Relaxed surfaces of Co7Al (Fm-3m)

Miller indices refer to the conventional cell with roughly a = 7.1 Å. A slab's termination, or an adsorbate's site, needn't be the most stable one. Unless it was free, the lattice is the bulk crystal's, which may come from another functional.

A (111) slab with O added as an adsorbate (Al9Co63O, net moment 108.6 μB), relaxed in r2SCAN with the first 36 atoms held:
73
Lattice="0 8.6777 0 -7.5151 4.3388 0 0 0 24.2467" pbc="T T F"
Al -5.01 2.893 5.524
Al 0 2.893 5.524
Al -2.505 7.231 5.524
Co -1.265 0.73 5.858
Co -2.505 2.879 5.858
Co -6.251 5.069 5.858
Co -3.77 5.069 5.858
Co -1.24 5.069 5.858
Co -5.01 7.218 5.858
Co 0 7.218 5.858
Co -6.275 9.408 5.858
Co -3.746 9.408 5.858
Co 0 0 7.825
Co -3.777 2.181 7.787
Co -1.233 2.181 7.787
Co -5.01 4.316 7.787
Co -2.505 4.339 7.825
Co 0 4.316 7.787
Co -6.282 6.52 7.787
Co -3.738 6.52 7.787
Co -1.272 6.52 7.787
Co -5.01 8.678 7.825
Co -2.505 8.655 7.787
Co -6.243 10.858 7.787
Al -2.505 1.446 9.851
Co 0 1.446 9.851
Co -6.263 3.616 9.851
Co -3.758 3.616 9.851
Co -1.253 3.616 9.851
Al -5.01 5.785 9.851
Co -2.505 5.785 9.851
Al 0 5.785 9.851
Co -6.263 7.955 9.851
Co -3.758 7.955 9.851
Co -1.253 7.955 9.851
Co -5.01 10.124 9.851
Co -1.243 0.718 11.93
Co -4.998 2.886 11.907
Co -2.497 2.88 11.884
Co -0.004 2.894 11.901
Co -6.266 5.057 11.92
Co -3.767 5.061 11.867
Co -1.252 5.081 11.869
Co -5.026 7.221 11.869
Co -2.508 7.234 11.901
Co -6.267 9.41 11.867
Co -3.743 9.4 11.884
Co -7.513 11.576 11.92
Al -2.504 4.354 13.844
Al -5.023 8.669 13.844
Co -3.773 6.496 13.89
Co -7.512 8.697 13.89
Co -3.728 2.153 13.958
Co -1.252 2.165 13.989
Co -4.988 4.331 13.951
Co -6.279 6.508 13.973
Co -1.261 6.523 13.973
Co -2.501 8.679 13.989
Co -6.245 10.832 13.951
Al -7.497 4.329 14.066
Co -3.752 3.621 15.927
Co -1.27 3.704 15.855
Co -5.07 5.77 15.89
Co -2.565 5.82 15.905
Co -0.017 5.845 15.89
Co -3.843 7.925 15.855
Co -6.323 7.989 15.905
Co -5.012 10.116 15.927
Co -6.151 3.551 16.031
Co -2.585 1.492 16.072
Co -7.461 5.891 16.174
Co -1.317 7.855 16.174
O -1.277 0.737 17.17

A (111) slab with O added as an adsorbate (Al9Co63O, net moment 107.6 μB), relaxed in r2SCAN with the first 36 atoms held:
73
Lattice="0 8.6777 0 -7.5151 4.3388 0 0 0 24.2467" pbc="T T F"
Co 0 1.464 5.781
Co -6.247 3.607 5.781
Co -3.773 3.607 5.781
Co -1.237 3.607 5.781
Co -2.505 5.803 5.781
Co -6.278 7.946 5.781
Co -3.742 7.946 5.781
Co -1.268 7.946 5.781
Co -5.01 10.142 5.781
Co -2.505 1.446 5.851
Co -5.01 5.785 5.851
Co 0 5.785 5.851
Al 0 0 7.824
Co -3.763 2.172 7.799
Co -1.247 2.172 7.799
Co -5.01 4.333 7.799
Al -2.505 4.339 7.824
Co 0 4.333 7.799
Co -6.268 6.511 7.799
Co -3.752 6.511 7.799
Co -1.258 6.511 7.799
Al -5.01 8.678 7.824
Co -2.505 8.672 7.799
Co -6.257 10.85 7.799
Co -1.253 0.723 9.851
Co -5.01 2.893 9.851
Co -2.505 2.893 9.851
Co 0 2.893 9.851
Co -6.263 5.062 9.851
Co -3.758 5.062 9.851
Co -1.253 5.062 9.851
Co -5.01 7.231 9.851
Co -2.505 7.231 9.851
Co 0 7.231 9.851
Co -6.263 9.401 9.851
Co -3.758 9.401 9.851
Al -2.503 1.445 11.916
Co -0.001 1.453 11.883
Co -6.259 3.614 11.885
Co -3.759 3.613 11.896
Co -1.249 3.613 11.89
Al -5.011 5.779 11.908
Co -2.505 5.781 11.88
Co -6.259 7.957 11.88
Co -3.754 7.953 11.89
Co -1.258 7.952 11.883
Al -7.51 10.128 11.908
Co -5.009 10.127 11.896
Co -7.508 4.335 13.881
Co -2.504 4.321 13.929
Co -0.008 4.303 13.94
Co -6.284 6.526 13.935
Co -3.731 6.533 13.94
Co -1.279 6.518 13.935
Co -4.995 8.686 13.929
Co -3.765 2.173 13.986
Co -1.24 2.177 13.976
Co -5.003 4.301 13.971
Co -2.505 8.663 13.976
Co -6.226 10.86 13.971
Co -1.224 0.707 15.882
Co -6.276 5.088 15.871
Co -3.801 5.125 15.858
Co -1.253 5.09 15.869
Co -5.034 7.218 15.869
Co -0.029 7.23 15.871
Co -6.339 9.407 15.858
Co -2.474 2.942 15.96
Co -3.785 9.349 15.96
Al -0.004 2.9 16.195
Al -2.513 7.231 16.195
Al -5.117 2.954 16.304
O -3.769 2.176 17.127

A (111) slab with O added as an adsorbate (Al9Co63O, net moment 108.3 μB), relaxed in r2SCAN with the first 36 atoms held:
73
Lattice="0 8.6777 0 -7.5151 4.3388 0 0 0 24.2467" pbc="T T F"
Al -5.01 2.893 5.524
Al 0 2.893 5.524
Al -2.505 7.231 5.524
Co -1.265 0.73 5.858
Co -2.505 2.879 5.858
Co -6.251 5.069 5.858
Co -3.77 5.069 5.858
Co -1.24 5.069 5.858
Co -5.01 7.218 5.858
Co 0 7.218 5.858
Co -6.275 9.408 5.858
Co -3.746 9.408 5.858
Co 0 0 7.825
Co -3.777 2.181 7.787
Co -1.233 2.181 7.787
Co -5.01 4.316 7.787
Co -2.505 4.339 7.825
Co 0 4.316 7.787
Co -6.282 6.52 7.787
Co -3.738 6.52 7.787
Co -1.272 6.52 7.787
Co -5.01 8.678 7.825
Co -2.505 8.655 7.787
Co -6.243 10.858 7.787
Al -2.505 1.446 9.851
Co 0 1.446 9.851
Co -6.263 3.616 9.851
Co -3.758 3.616 9.851
Co -1.253 3.616 9.851
Al -5.01 5.785 9.851
Co -2.505 5.785 9.851
Al 0 5.785 9.851
Co -6.263 7.955 9.851
Co -3.758 7.955 9.851
Co -1.253 7.955 9.851
Co -5.01 10.124 9.851
Co -1.253 0.73 11.888
Co -5.01 2.892 11.885
Co -2.505 2.9 11.914
Co 0 2.892 11.885
Co -6.257 5.059 11.888
Co -3.751 5.058 11.914
Co -1.259 5.058 11.914
Co -5.004 7.228 11.888
Co -2.505 7.232 11.885
Co -0.006 7.228 11.888
Co -6.269 9.398 11.888
Co -3.757 9.408 11.888
Al 0 0 13.902
Co -6.279 6.518 13.907
Al -5.01 8.678 13.902
Co -2.505 8.659 13.907
Co -6.246 10.856 13.907
Co -3.766 2.184 13.951
Co -1.244 2.184 13.951
Co -5.002 4.324 13.951
Co -0.008 4.324 13.951
Co -3.741 6.509 13.951
Co -1.269 6.509 13.951
Al -2.505 4.339 14.055
Co -5.048 5.807 15.843
Co -7.478 10.146 15.843
Co -2.505 10.081 15.843
Co -0.018 1.452 15.921
Co -6.249 3.629 15.921
Co -3.762 7.936 15.921
Co -1.248 7.936 15.921
Co -6.276 7.968 15.921
Co -4.992 10.129 15.921
Co -3.812 3.584 16.147
Co -1.198 3.584 16.147
Co -2.505 5.848 16.147
O -2.505 4.339 17.245
